Relaxed structures: amorphous SiO2/HfO2 with an oxide layer of 75% Ba and 25% Zr

Each slab has the added oxide between SiO2 below and HfO2 above. Learned potentials melted, quenched and relaxed it. DFT then relaxed only its middle, for up to 12 steps.

A slab (Ba6Hf24O106Si24Zr2), relaxed in r2SCAN:
162
Lattice="10.5 0 0 0 10.5 0 0 0 31" pbc="T T F"
O 4.485 0.013 5.437
O 4.401 7.62 5.5
O 4.502 2.638 5.984
Si 3.951 9.093 6.036
O 2.312 8.982 6.077
O 3.802 5.15 6.179
Si 5.057 1.201 6.434
O 6.688 1.162 6.599
O 2.048 3.235 6.811
Si 3.596 3.694 6.828
Si 4.222 6.594 6.78
O 0.42 6.954 7.214
Si 1.615 8.083 7.286
O 10.227 4.294 7.437
O 8.996 0.065 7.486
O 5.656 6.439 7.523
O 4.698 9.013 7.5
O 8.428 6.353 7.712
O 2.917 7.122 7.695
Si 7.608 0.792 7.915
Si 0.862 3.185 7.912
O 4.47 0.941 7.951
Si 9.959 5.845 7.953
O 0.477 1.61 8.095
O 0.916 9.347 8.087
Si 10.395 0.1 8.348
O 4.059 3.789 8.375
Si 6.963 6.134 8.415
Si 5.059 10.08 8.648
O 6.933 4.547 8.706
O 8.03 2.126 8.787
O 6.671 10.283 8.814
O 1.39 3.783 9.338
Si 7.024 3.172 9.549
O 10.416 5.901 9.537
O 5.621 2.423 9.745
Si 4.134 3.081 9.793
O 6.914 6.953 9.858
O 4.234 9.905 10.02
O 10.13 10.418 9.952
O 3.137 1.873 10.056
Si 0.474 4.601 10.364
O 9.646 3.759 10.688
O 3.985 4.277 10.852
Si 3.471 0.553 10.964
O 7.302 3.34 11.149
O 0.891 8.373 11.291
Si 0.491 9.954 11.271
O 1.935 0.18 11.369
O 3.056 6.815 11.398
Si 6.927 6.719 11.48
O 1.25 4.652 11.755
Si 3.98 5.553 11.82
Si 8.578 4.081 11.853
O 8.143 5.682 11.879
O 5.551 5.945 11.909
O 4.436 0.948 12.156
Si 1.983 7.712 12.305
Ba 7.256 0.778 12.409
O 7.038 7.989 12.5
O 9.961 10.286 12.483
O 3.336 5.005 13.247
O 2.754 8.741 13.238
O 8.849 3.47 13.27
Si 1.652 5.079 13.278
O 1.168 6.634 13.259
O 0.757 1.478 13.986
Si 10.259 0.19 14.106
Si 6.469 8.376 14.102
Ba 3.196 1.655 14.205
O 6.169 9.939 14.188
O 5.116 7.488 14.295
Ba 6.783 5.24 14.389
O 1.142 4.184 14.478
O 8.915 1.014 14.614
O 0.213 9.437 14.946
Zr 3.461 8.383 15.139
Hf 10.005 2.797 15.195
O 7.48 7.839 15.253
O 6.306 3.232 15.695
O 9.04 4.513 15.747
O 2.392 6.982 15.754
Ba 10.235 7.143 15.902
O 3.2 10.262 15.919
Ba 6.655 0.72 16.56
O 1.04 2.194 16.609
Ba 2.956 4.427 16.622
O 8.941 2.331 17.04
O 6.866 5.812 16.98
Hf 7.507 3.92 17.14
O 4.697 7.973 17.162
Zr 2.249 0.607 17.533
Hf 6.761 7.714 17.506
O 3.786 2.059 17.567
O 7.937 9.339 17.752
Si 3.488 7.764 18.303
O 2.32 8.909 18.263
O 1.122 4.087 18.415
O 2.838 6.271 18.404
O 0.23 0.503 18.466
Hf 10.281 2.581 18.509
O 6.504 2.741 18.53
O 9.54 7.457 18.503
O 8.74 4.377 18.825
Hf 9.57 9.427 19.113
O 5.584 0.025 19.159
O 2.921 0.618 19.41
Hf 4.659 1.749 19.438
O 6.873 7.191 19.406
O 4.178 8.011 19.751
Hf 1.762 5.23 19.91
Hf 8.709 6.25 19.934
O 6.125 4.807 20.182
Hf 7.528 3.374 20.312
O 9.409 2.253 20.362
O 0.172 6.047 20.613
O 0.4 8.885 20.6
Hf 2.456 9.335 20.554
O 8.372 9.879 20.623
O 3.509 5.212 20.929
Hf 5.213 6.425 20.866
Hf 6.416 9.959 20.902
O 6.399 1.753 20.956
O 1.285 3.52 21.019
O 3.998 2.512 21.276
O 8.454 4.832 21.372
O 1.264 0.522 21.558
O 6.185 8.16 21.731
O 3.828 10.238 21.731
O 8.892 7.374 21.778
O 2.788 7.749 21.874
Hf 0.113 2.102 22.142
Hf 2.758 3.851 22.453
Hf 10.075 9.109 22.612
Hf 10.129 5.664 22.666
O 5.902 5.922 22.698
O 6.228 0.063 22.828
Hf 5.365 2.12 22.77
O 1.683 5.433 22.973
Hf 2.587 0.342 23.208
O 9.777 3.767 23.254
Hf 7.449 7.385 23.289
O 9.735 0.599 23.35
O 1.835 2.27 23.38
O 7.256 2.474 23.546
O 4.468 3.894 23.482
O 1.301 9.397 23.511
O 0.215 7.308 23.759
Hf 2.306 7.466 23.763
O 8.391 9.065 23.907
O 4.303 1.085 24.032
O 8.512 5.807 23.995
Hf 5.343 9.65 24.445
Hf 8.025 0.723 24.466
Hf 5.11 5.607 24.505
O 3.423 9.199 24.463
O 5.908 7.678 24.615
Hf 8.149 3.85 24.68
O 3.356 6.339 25.007
O 6.495 4.609 25.479
O 6.583 0.031 25.636
O 8.747 2.194 25.585

A slab (Ba6Hf24O106Si24Zr2), relaxed in r2SCAN:
162
Lattice="10.5 0 0 0 10.5 0 0 0 30" pbc="T T F"
O 0.985 2.749 5.414
O 1.237 5.369 5.541
O 4.037 5.784 5.612
O 2.121 0.061 5.788
O 10.129 0.573 5.789
O 2.299 7.861 5.766
O 9.185 4.072 5.997
Si 1.067 1.28 6.123
Si 0.334 4.105 6.111
O 6.572 4.59 6.1
Si 2.515 6.272 6.089
O 8.583 8.67 6.093
O 7.373 2.01 6.176
O 6.233 7.219 6.16
Si 5.492 5.781 6.426
Si 7.741 3.559 6.628
O 6.373 9.893 6.633
Si 1.964 9.177 6.663
Si 9.562 9.841 6.701
Si 7.108 8.425 6.792
Si 7.122 0.737 7.191
O 0.416 9.106 7.213
O 8.574 0.166 7.718
O 1.441 1.63 7.692
O 0.587 4.054 7.712
O 2.531 6.176 7.706
O 5.068 5.57 7.986
O 2.905 9.26 7.989
O 7.752 3.458 8.283
O 3.155 3.699 8.257
O 6.284 1.317 8.448
Si 1.657 3.068 8.428
O 7.347 8.009 8.352
Si 3.575 5.255 8.541
O 4.815 8.243 9.015
Si 3.614 9.277 9.426
Si 6.316 8.248 9.576
O 4.22 0.28 9.67
Si 7.987 4.024 9.753
Si 5.8 0.667 9.892
O 8.897 5.351 9.936
O 1.159 2.998 9.961
O 3.939 5.509 10.121
O 6.583 9.725 10.172
O 6.511 4.339 10.401
O 8.871 2.854 10.535
O 6.305 6.97 10.599
Si 5.5 5.565 10.777
O 2.942 8.867 10.81
Si 10.447 2.977 11.049
O 5.888 1.542 11.206
Si 9.597 5.773 11.373
O 0.028 7.012 11.394
O 10.452 4.403 11.838
O 0.293 1.69 11.945
Ba 2.323 6.913 12.181
O 5.072 5.413 12.31
O 8.308 5.907 12.427
O 7.761 8.725 12.721
Ba 3.751 0.398 12.787
Ba 7.214 2.538 13.073
Si 7.846 7.186 13.304
O 10.111 10.058 13.306
Si 0.214 1.08 13.463
Si 5.177 5.703 13.929
Si 8.828 9.26 13.909
O 6.452 6.8 14.068
O 1.64 1.124 14.173
O 9.694 2.057 14.238
O 3.768 6.237 14.406
O 9.049 7.646 14.37
O 5.388 1.48 14.461
O 5.738 4.344 14.58
O 8.125 10.136 15.028
O 3.036 9.719 15.325
O 9.696 4.295 15.571
Si 9.801 2.721 15.788
Zr 5.194 2.841 15.975
Ba 5.423 9.65 16.152
Zr 1.974 0.499 16.283
Ba 1.831 5.121 16.285
O 8.627 1.861 16.515
O 0.721 2.402 16.549
Ba 7.837 5.724 16.481
O 0.272 9.969 16.681
O 3.924 1.371 16.927
O 6.715 3.436 17.046
O 3.907 3.926 16.986
O 7.606 8.438 17.02
Hf 8.779 10.256 17.044
O 7.064 0.393 18.13
Hf 7.587 2.433 18.541
O 1.66 6.436 18.472
O 6.165 6.361 18.512
O 1.978 1.198 18.572
O 9.228 3.793 18.579
O 9.425 1.164 18.713
Hf 3.641 2.632 18.672
O 1.949 3.828 18.661
O 9.191 6.624 18.734
O 5.276 8.883 18.841
O 9.221 9.099 18.798
Hf 0.359 2.663 19.021
Hf 7.348 8 18.972
O 2.499 8.864 19.018
O 5.571 2.112 19.069
Hf 0.437 7.939 19.121
Si 3.945 8.451 19.699
O 7.273 4.152 20.043
O 3.988 4.413 19.961
Hf 5.805 0.345 20.138
Hf 2.071 5.322 20.097
Hf 9.056 5.234 20.18
Hf 5.742 5.399 20.167
Hf 9.136 0.009 20.331
Hf 2.165 0.136 20.31
O 0.348 4.239 20.474
O 3.94 7.004 20.472
O 0.466 9.48 20.496
O 7.323 9.462 20.459
O 7.54 1.492 20.64
O 3.682 1.615 20.595
O 0.472 1.535 20.722
O 7.445 6.718 20.72
O 0.482 6.801 20.719
O 4.021 9.658 20.786
O 2.174 0.426 22.336
O 5.683 0.429 22.333
O 9.184 0.429 22.329
O 2.172 5.678 22.337
O 5.681 5.683 22.333
O 9.178 5.682 22.34
O 2.176 2.95 22.535
O 5.679 2.954 22.526
O 9.178 2.956 22.527
O 2.187 8.203 22.532
O 5.686 8.206 22.524
O 9.189 8.204 22.532
Hf 0.425 1.836 22.819
Hf 3.929 1.838 22.821
Hf 7.431 1.838 22.815
Hf 0.435 7.086 22.826
Hf 3.935 7.089 22.819
Hf 7.435 7.089 22.82
Hf 2.177 4.421 23.921
Hf 5.68 4.423 23.915
Hf 9.178 4.422 23.921
Hf 2.187 9.672 23.921
Hf 5.688 9.671 23.916
Hf 9.188 9.674 23.916
O 0.43 0.461 24.29
O 3.932 0.463 24.289
O 7.44 0.463 24.284
O 0.423 3.269 24.348
O 3.931 3.273 24.346
O 7.427 3.272 24.343
O 0.429 5.711 24.298
O 3.928 5.713 24.287
O 7.426 5.715 24.293
O 3.942 8.521 24.347
O 7.435 8.522 24.345
O 0.44 8.519 24.353

A slab (Ba6Hf24O106Si24Zr2), relaxed in r2SCAN:
162
Lattice="10.5 0 0 0 10.5 0 0 0 29" pbc="T T F"
O 5.09 1.649 5.107
O 2.459 2.173 5.122
O 3.092 10.142 5.089
O 7.808 2.2 5.372
O 2.63 7.328 5.396
Si 3.602 1.123 5.592
O 6.095 4.151 5.633
O 10.441 2.784 5.687
Si 6.279 2.517 5.824
O 2.141 4.635 5.78
O 0.182 6.115 5.842
O 9.418 0.23 5.85
Si 3.26 8.761 5.94
Si 1.507 3.139 6.019
Si 9.194 1.832 6.148
Si 1.749 6.162 6.172
O 4.846 8.746 6.163
O 8.343 5.433 6.279
O 9.32 8.074 6.407
Si 6.777 5.261 6.624
O 6.265 6.781 6.579
O 7.219 9.412 6.702
Si 9.443 6.507 6.778
Si 8.832 9.543 6.803
Si 6.088 8.315 7.069
O 3.617 1.126 7.223
O 6.202 2.205 7.423
O 2.619 8.9 7.417
O 1.699 2.822 7.614
O 8.988 1.961 7.773
O 1.749 6.509 7.78
O 6.53 4.688 8.124
Si 3.077 2.262 8.25
O 9.324 9.931 8.302
O 4.138 3.494 8.35
O 9.465 6.393 8.41
Si 5.746 3.326 8.501
Si 2.61 7.685 8.492
O 5.972 8.357 8.702
O 3.969 6.852 8.806
Si 9.525 0.892 8.919
O 0.562 0.489 9.419
Si 5.174 7.408 9.722
O 2.025 8.555 9.747
O 3.213 1.594 9.754
O 6.273 2.839 9.931
Si 9.819 6.724 10.002
Si 0.751 9.487 10.143
O 8.646 1.191 10.221
O 5.924 6.079 10.231
O 10.019 8.413 10.201
O 0.457 6.02 10.774
O 8.416 6.437 10.945
O 4.811 8.242 11.059
Si 3.426 1.588 11.366
Si 6.974 5.958 11.438
Si 6.228 2.966 11.518
O 0.927 10.067 11.682
Si 8.548 0.987 11.827
O 1.967 2.163 11.937
O 4.637 2.674 11.876
O 6.819 4.42 12.009
O 3.625 0.267 12.232
O 7.233 1.924 12.261
O 9.937 1.702 12.433
O 8.385 10.058 12.444
Si 0.916 1.008 12.485
Si 4.963 7.648 12.569
O 6.463 6.925 12.664
O 3.87 6.469 12.807
Ba 10.123 8.041 13.028
O 1.435 5.42 13.656
O 4.909 8.77 13.735
O 1.407 0.629 13.982
Si 2.635 6.452 13.96
O 2.224 8.04 14.027
Ba 3.215 3.313 14.219
Ba 9.695 4.446 14.229
Hf 3.21 9.94 14.195
Ba 7.196 0.14 14.754
O 4.362 0.934 15.021
O 3.399 5.756 15.231
O 9.527 6.781 15.24
O 9.846 9.734 15.223
O 9.219 2.197 15.55
Ba 5.377 7.202 15.946
Hf 0.218 0.903 16.099
O 1.946 2.016 16.197
O 2.822 9.682 16.2
O 7.626 8.706 16.458
Hf 9.633 8.193 16.558
Hf 3.633 1.108 16.973
O 7.347 0.808 17.25
Zr 8.231 2.529 17.543
Ba 2.213 4.973 17.548
O 0.407 9.856 17.554
O 4.171 2.872 17.734
O 6.674 4.038 17.822
O 9.369 4.443 17.798
O 0.822 7.296 17.773
O 3.606 7.276 17.771
O 10.146 1.71 17.907
O 5.129 10.235 17.873
Zr 2.28 8.785 18.105
O 6.273 7.168 18.253
Hf 7.086 9.479 18.264
O 8.822 7.421 18.381
Hf 7.711 5.661 18.648
O 2.735 0.365 18.692
Hf 5.218 3.645 19.326
O 8.638 10.063 19.303
Hf 10.426 0.262 19.448
O 3.885 5.166 19.392
Hf 4.712 7.012 19.549
O 8.391 2.624 19.555
Hf 10.361 7.008 19.643
Hf 10.047 3.653 19.691
Hf 4.468 10.461 19.793
O 3.465 8.655 19.854
O 5.532 1.786 20.009
O 0.975 5.356 19.962
O 0.803 8.886 19.991
O 6.283 5.371 20.099
O 8.962 5.487 20.141
O 6.042 9.046 20.063
O 0.776 2.031 20.151
O 10.208 0.17 21.741
O 10.203 3.665 21.742
O 10.205 7.167 21.743
O 4.957 0.165 21.753
O 4.953 3.659 21.755
O 4.954 7.155 21.755
O 2.237 0.164 21.937
O 7.485 0.162 21.947
O 2.233 3.668 21.939
O 2.235 7.167 21.939
O 7.48 3.66 21.955
O 7.483 7.162 21.95
Hf 1.119 1.916 22.221
Hf 6.369 1.91 22.242
Hf 1.118 5.417 22.223
Hf 6.368 5.411 22.241
Hf 1.12 8.916 22.223
Hf 6.372 8.912 22.237
Hf 3.703 0.163 23.334
Hf 8.961 0.163 23.332
Hf 3.702 3.664 23.336
Hf 8.96 3.661 23.334
Hf 3.702 7.163 23.336
Hf 8.959 7.163 23.333
O 4.998 1.91 23.714
O 10.256 1.916 23.699
O 4.999 5.408 23.714
O 10.255 5.414 23.7
O 4.998 8.912 23.704
O 10.254 8.918 23.698
O 2.556 1.915 23.75
O 7.813 1.91 23.767
O 2.556 5.417 23.755
O 7.814 5.414 23.763
O 2.555 8.915 23.758
O 7.812 8.914 23.763

A slab (Ba6Hf24O106Si24Zr2), relaxed in r2SCAN:
162
Lattice="10.5 0 0 0 10.5 0 0 0 30" pbc="T T F"
O 4.387 8.602 5.439
O 2.157 7.042 5.579
O 7.006 9.18 5.604
O 1.742 9.541 5.657
O 4.971 0.527 5.849
O 9.665 8.575 5.866
Si 2.89 8.423 6.014
Si 5.517 9.542 6.155
O 5.868 2.868 6.293
O 2.182 4.626 6.318
O 10.315 5.756 6.258
O 10.125 0.453 6.386
O 7.888 6.806 6.362
Si 8.16 8.385 6.438
O 8.047 4.34 6.463
Si 0.329 9.527 6.476
O 3.144 2.26 6.602
Si 1.388 6 6.556
Si 4.702 1.822 6.76
O 0.4 2.81 6.777
Si 8.85 5.644 6.927
Si 1.938 3.24 7.081
Si 7.188 3.207 7.185
O 8.286 2.009 7.341
Si 9.874 1.693 7.358
O 3.113 8.473 7.631
O 5.635 9.435 7.769
O 8.072 8.752 8.032
O 0.643 9.047 8.014
O 1.496 6.551 8.088
O 4.987 1.571 8.353
O 8.966 5.626 8.551
Si 1.843 8.073 8.555
O 1.97 3.516 8.666
O 6.578 3.609 8.655
O 10.328 1.296 8.843
Si 6.776 9.222 8.896
O 4.361 4.353 9.334
Si 5.259 2.92 9.384
O 6.946 0.022 9.894
Si 2.975 3.695 9.904
O 6.327 8.028 9.893
O 10.033 3.567 10.015
Si 9.261 4.983 9.994
O 2.017 8.29 10.151
Si 10.157 1.972 10.302
O 3.758 2.348 10.358
O 6.139 2.403 10.691
O 10.133 6.14 10.726
Ba 4.015 10.3 10.725
O 7.917 4.803 10.873
O 8.763 1.542 11.05
Si 7.177 1.19 11.053
O 2.178 4.387 11.111
O 0.9 1.428 11.187
Si 6.729 7.956 11.491
O 8.381 8.095 11.548
Si 1.937 8.011 11.819
Si 9.57 7.046 11.943
O 2.865 6.678 12.014
O 6.384 6.478 12.149
O 5.825 8.979 12.27
Si 7.45 5.253 12.361
O 0.411 7.829 12.401
Si 2.719 5.12 12.452
O 6.653 1.062 12.57
O 2.739 9.145 12.562
Si 1.421 1.488 12.779
O 3.075 1.569 12.824
Zr 5.043 2.612 12.952
O 4.115 4.499 12.95
O 8.823 6.007 13.003
O 0.755 2.944 13.198
O 6.85 4.041 13.195
O 1.718 5.219 13.727
O 0.755 0.469 13.805
Ba 4.566 7.585 14.019
Ba 8.672 2.287 14.079
Si 1.173 3.852 14.5
O 5.12 2.226 14.743
O 10.25 4.264 15.167
Ba 2.974 0.579 15.45
O 2.269 3.21 15.436
Zr 10.08 6.085 16.096
Ba 9.75 9.85 16.144
Ba 4.482 4.359 16.243
O 4.837 6.928 16.337
O 8.381 1.553 16.356
O 1.141 7.184 16.355
O 8.566 7.277 16.373
O 1.023 0.854 16.914
O 10.013 5.685 18.01
O 3.101 5.841 18.15
O 3.434 0.654 18.205
Hf 8.267 2.023 18.215
O 6.42 3.226 18.215
O 6.672 5.888 18.174
O 10.181 2.995 18.338
O 3.223 3.147 18.347
Hf 4.888 7.109 18.292
O 3.13 8.424 18.258
O 6.611 8.428 18.277
Hf 1.519 7.149 18.433
O 10.174 8.297 18.379
Hf 1.489 1.896 18.46
Hf 8.262 7.15 18.473
O 6.65 0.735 18.643
O 9.214 0.407 18.881
Hf 4.936 1.833 18.921
O 1.37 0.399 19.812
Hf 10.11 4.441 19.793
Hf 3.081 4.588 19.817
Hf 6.638 4.592 19.788
Hf 3.151 9.768 19.787
O 1.288 5.695 19.897
O 4.864 5.671 19.901
Hf 6.497 9.649 19.863
Hf 10.231 9.607 19.885
O 8.425 5.735 19.99
O 8.313 3.164 20.208
O 4.867 8.408 20.218
O 4.821 0.414 20.325
O 1.391 3.192 20.293
O 1.475 8.386 20.264
O 8.329 8.568 20.258
O 4.885 3.201 20.368
O 3.12 4.335 21.958
O 6.622 4.332 21.957
O 10.119 4.335 21.956
O 3.127 9.581 21.953
O 6.621 9.584 21.955
O 10.128 9.586 21.952
O 3.123 1.807 22.143
O 6.618 1.807 22.148
O 6.625 7.054 22.145
O 10.12 1.809 22.15
O 3.121 7.056 22.154
O 10.117 7.058 22.151
Hf 1.371 2.925 22.436
Hf 4.87 2.926 22.438
Hf 8.369 2.924 22.438
Hf 1.37 8.172 22.436
Hf 4.873 8.172 22.437
Hf 8.37 8.174 22.436
Hf 3.123 0.337 23.535
Hf 6.62 0.339 23.539
Hf 10.122 0.337 23.536
Hf 3.118 5.586 23.543
Hf 6.621 5.588 23.54
Hf 10.116 5.587 23.541
O 1.368 4.291 23.912
O 4.867 4.294 23.913
O 8.368 4.294 23.912
O 1.375 9.541 23.907
O 4.874 9.544 23.909
O 8.374 9.547 23.904
O 1.375 1.483 23.96
O 4.868 1.487 23.966
O 8.368 1.487 23.965
O 1.364 6.733 23.966
O 4.873 6.735 23.964
O 8.366 6.739 23.971

A slab (Ba6Hf24O106Si24Zr2), relaxed in r2SCAN:
162
Lattice="10.5 0 0 0 10.5 0 0 0 29" pbc="T T F"
O 2.104 0.169 5.113
O 1.002 2.716 5.05
O 2.278 7.878 5.072
O 9.487 4.816 5.168
O 1.642 5.239 5.179
O 3.65 2.209 5.316
O 10.461 9.365 5.375
Si 0.465 4.179 5.593
Si 2.14 1.703 5.665
Si 1.547 9.244 5.654
O 7.857 9.764 5.721
O 6.905 5.936 5.816
O 4.192 6.049 5.758
Si 2.596 6.413 5.777
O 9.032 7.354 5.758
O 5.622 3.816 5.915
Si 8.516 5.862 6.029
O 6.033 1.217 6.087
Si 9.152 8.893 6.187
Si 4.952 2.414 6.263
Si 5.515 5.344 6.43
Si 6.982 0.121 6.789
O 0.287 3.91 7.183
O 2.01 1.713 7.301
O 2.138 6.531 7.332
O 1.738 9.137 7.258
O 8.753 5.523 7.593
O 6.092 9.52 7.619
O 8.085 0.843 7.773
O 4.447 2.524 7.814
O 9.304 9.105 7.822
O 5.449 5.414 8.066
O 3.814 0.083 8.181
Si 2.284 7.912 8.154
Si 3.244 1.565 8.343
Si 9.769 4.477 8.283
O 3.886 8.082 8.403
Si 4.805 9.402 8.59
Si 8.991 10.432 8.753
O 8.676 3.457 8.983
O 0.025 5.158 9.534
O 10.227 0.533 9.641
Si 5.292 5.201 9.671
O 1.824 7.614 9.67
O 2.716 2.099 9.765
O 4.683 3.797 10.124
O 5.344 9.401 10.114
O 8.217 9.915 10.098
O 6.86 5.136 10.211
O 4.341 6.351 10.311
Si 7.968 3.873 10.41
Ba 8.886 7.292 10.415
Si 2.755 6.692 10.739
Si 3.872 2.6 10.794
O 4.788 1.288 10.898
O 2.051 5.279 10.91
O 7.135 2.608 10.989
Si 9.524 10.47 11.091
Si 0.372 5.001 11.255
O 9.08 4.394 11.428
Si 5.259 10.354 11.423
O 10.07 9.22 11.839
O 9.019 1.19 12.048
O 10.492 6.386 11.974
O 6.672 0.155 12.15
O 2.829 7.612 12.054
Si 7.43 1.603 12.239
O 0.791 3.71 12.234
O 3.414 2.994 12.271
O 4.321 9.715 12.53
Si 2.004 3.041 13.111
Si 3.636 8.405 13.218
O 1.435 1.658 13.616
O 7.155 2.251 13.666
O 4.68 7.434 13.984
Ba 9.596 2.974 14.208
Ba 0.169 7.867 14.154
O 2.449 3.953 14.398
O 2.653 8.937 14.384
Ba 5.151 4.291 14.553
O 10.155 5.32 15.189
Ba 6.881 0.173 15.655
O 2.011 6.682 15.684
Ba 2.5 0.871 15.803
Zr 1.311 4.827 15.922
Zr 3.729 7.652 15.912
O 9.412 9.502 15.95
O 4.932 2.346 16.139
O 0.481 2.834 16.447
O 4.667 5.929 16.422
O 4.57 9.533 16.414
O 8.728 0.992 17.782
Hf 9.793 9.448 17.831
O 8.638 7.593 17.934
O 0.79 0.507 18.026
O 1.153 4.985 17.964
O 3.439 7.765 18.003
O 6.129 0.65 18.085
Hf 5.033 2.505 18.084
O 6.225 4.287 18.091
O 9.086 4.266 18.147
O 0.661 7.867 18.108
Hf 10.087 2.4 18.193
O 5.925 7.771 18.261
O 3.562 1.079 18.466
O 3.665 3.958 18.541
Hf 4.823 5.927 18.463
Hf 9.916 6.136 18.484
Hf 4.76 9.524 18.466
O 8.539 9.55 19.527
Hf 7.491 0.799 19.611
Hf 7.545 4.221 19.638
Hf 2.067 7.819 19.592
Hf 7.403 7.784 19.613
Hf 1.99 0.586 19.652
Hf 2.112 4.491 19.652
O 1.076 2.57 19.827
O 3.276 9.473 19.844
O 8.678 2.469 19.875
O 3.303 6.11 19.866
O 6.077 2.499 20.031
O 8.57 6.04 19.96
O 6.081 5.964 20.102
O 0.74 6.085 20.133
O 6.069 9.553 20.123
O 0.797 9.492 20.161
O 7.216 0.779 21.75
O 1.969 0.783 21.762
O 1.973 4.28 21.768
O 7.219 4.286 21.752
O 1.97 7.776 21.761
O 7.218 7.777 21.756
O 4.69 0.771 21.95
O 9.944 7.779 21.95
O 9.945 0.781 21.951
O 4.695 4.274 21.959
O 9.946 4.278 21.956
O 4.693 7.772 21.956
Hf 5.806 2.523 22.234
Hf 0.564 6.029 22.247
Hf 5.812 6.024 22.244
Hf 0.561 9.528 22.241
Hf 5.807 9.524 22.239
Hf 0.563 2.53 22.25
Hf 3.225 0.771 23.346
Hf 8.473 0.778 23.335
Hf 8.473 4.278 23.338
Hf 3.225 7.77 23.347
Hf 8.476 7.778 23.338
Hf 3.228 4.271 23.352
O 1.933 2.523 23.725
O 7.181 2.53 23.701
O 1.933 6.03 23.724
O 7.183 6.029 23.718
O 1.934 9.528 23.713
O 7.181 9.534 23.708
O 4.377 2.518 23.769
O 9.621 2.527 23.771
O 4.377 6.02 23.774
O 9.623 6.03 23.765
O 4.376 9.521 23.772
O 9.622 9.528 23.764

A slab (Ba6Hf24O106Si24Zr2), relaxed in r2SCAN:
162
Lattice="10.5 0 0 0 10.5 0 0 0 30" pbc="T T F"
O 3.56 4.599 5.394
O 1.228 3.155 5.597
O 6.222 5.467 5.649
O 5.62 2.829 5.721
O 1.014 5.761 5.747
O 0.452 0.403 5.992
Si 5.069 4.354 6.041
Si 2.032 4.522 6.046
O 6.392 0.08 6.105
O 8.871 6.285 6.062
O 6.923 8.059 6.17
O 0.21 8.219 6.252
Si 7.275 6.494 6.404
Si 10.4 6.647 6.549
Si 0.953 1.858 6.558
Si 6.131 1.59 6.673
Si 10.399 9.663 6.925
Si 7.186 9.444 6.984
O 8.786 9.761 7.095
O 2.431 1.623 7.168
O 7.603 1.926 7.232
O 10.278 2.245 7.612
O 4.848 4.446 7.648
O 2.263 4.556 7.658
O 5.017 1.381 7.826
O 8.531 4.134 7.988
O 7.056 6.276 7.995
Si 8.781 2.547 8.12
O 0.083 6.417 8.159
Si 3.51 1.493 8.36
O 0.661 9.747 8.37
O 6.623 9.384 8.52
Si 3.548 4.322 8.617
Si 7.683 5.137 8.926
O 3.064 0.186 9.169
O 3.448 2.837 9.264
Si 0.015 5.494 9.545
O 8.588 2.162 9.617
Si 1.518 10.46 9.639
O 3.489 5.446 9.745
O 0.968 1.49 9.755
O 6.595 4.378 9.882
O 8.929 5.683 9.92
O 0.382 3.963 9.953
Si 6.643 9.338 10.176
O 1.067 6.342 10.494
O 7.299 7.969 10.536
O 7.564 0.171 10.705
Ba 9.668 8.358 10.654
Si 0.633 2.604 10.844
Si 2.662 6.19 10.923
O 5.211 9.474 10.963
O 1.284 9.739 11.007
Si 8.285 1.587 11.078
O 3.325 7.602 11.175
Si 6.281 3.921 11.425
O 9.816 2.02 11.708
O 4.707 3.535 11.722
O 7.157 2.563 11.789
O 1.927 2.801 11.866
Si 4.41 8.495 12.027
O 2.727 5.245 12.239
O 6.773 5.128 12.371
Si 3.218 3.707 12.477
O 9.182 9.891 12.615
O 5.427 7.391 12.74
O 8.205 7.406 13.016
O 3.661 9.389 13.109
Si 6.771 6.574 13.167
Ba 1.005 0.198 13.569
Si 8.32 8.994 13.616
Ba 5.089 0.67 14.045
O 3.458 3.339 14.008
O 6.908 9.43 14.19
O 6.794 6.157 14.723
O 9.453 8.757 14.841
Ba 9.54 6.14 15.443
O 9.263 0.847 15.484
O 1.191 2.197 15.463
O 8.704 3.742 15.48
Ba 6.133 3.758 15.522
Zr 2.729 3.398 16.146
Ba 5.293 7.782 16.064
Si 9.444 9.86 16.083
O 4.293 10.024 16.074
Zr 9.943 2.624 16.402
O 4.179 2.124 16.489
O 4.091 5.035 16.455
O 0.788 4.522 16.575
O 0.413 9.667 16.734
O 8.254 9.356 17.04
Hf 4.242 0.339 17.79
O 9.586 1.101 18.238
O 6.16 1.309 18.178
O 2.353 1.351 18.19
O 6.134 3.96 18.245
O 9.475 6.335 18.243
O 9.394 3.743 18.252
O 2.607 3.872 18.279
O 6.095 6.472 18.318
O 2.5 6.416 18.415
O 5.766 9.318 18.386
O 2.775 9.371 18.441
Hf 4.312 5.134 18.53
Hf 1.007 10.375 18.523
Hf 0.872 5.064 18.58
Hf 7.516 10.348 18.6
Hf 7.772 5.029 18.809
O 0.598 8.796 19.72
Hf 5.985 2.493 19.845
O 7.889 8.794 19.846
Hf 9.537 2.386 19.873
Hf 2.599 2.476 19.88
Hf 9.531 7.546 19.915
Hf 5.905 7.84 19.891
Hf 2.629 7.852 19.866
O 0.772 3.572 19.977
O 4.32 3.677 20.029
O 4.278 1.169 20.168
O 7.782 3.585 20.193
O 4.316 6.329 20.248
O 0.781 1.042 20.306
O 7.787 1.051 20.287
O 0.681 6.277 20.326
O 7.818 6.276 20.361
O 4.277 8.779 20.421
O 2.522 2.185 21.978
O 6.024 2.189 21.975
O 9.516 2.192 21.979
O 2.538 7.434 21.971
O 6.031 7.438 21.971
O 9.524 7.439 21.977
O 2.53 4.907 22.17
O 6.03 4.91 22.173
O 9.53 4.913 22.18
O 2.527 10.159 22.167
O 6.031 10.162 22.166
O 9.529 10.162 22.169
Hf 0.777 0.775 22.46
Hf 4.278 0.776 22.455
Hf 7.778 0.781 22.458
Hf 0.782 6.023 22.46
Hf 4.282 6.026 22.457
Hf 7.779 6.029 22.463
Hf 2.528 3.439 23.563
Hf 6.027 3.439 23.563
Hf 9.526 3.44 23.567
Hf 2.532 8.687 23.555
Hf 6.031 8.691 23.555
Hf 9.529 8.692 23.56
O 0.772 2.143 23.933
O 4.277 2.145 23.93
O 7.771 2.147 23.936
O 0.787 7.394 23.927
O 4.286 7.396 23.928
O 7.776 7.398 23.935
O 0.782 4.585 23.993
O 4.276 4.589 23.988
O 7.777 4.59 23.992
O 0.78 9.834 23.986
O 4.279 9.838 23.98
O 7.781 9.841 23.983
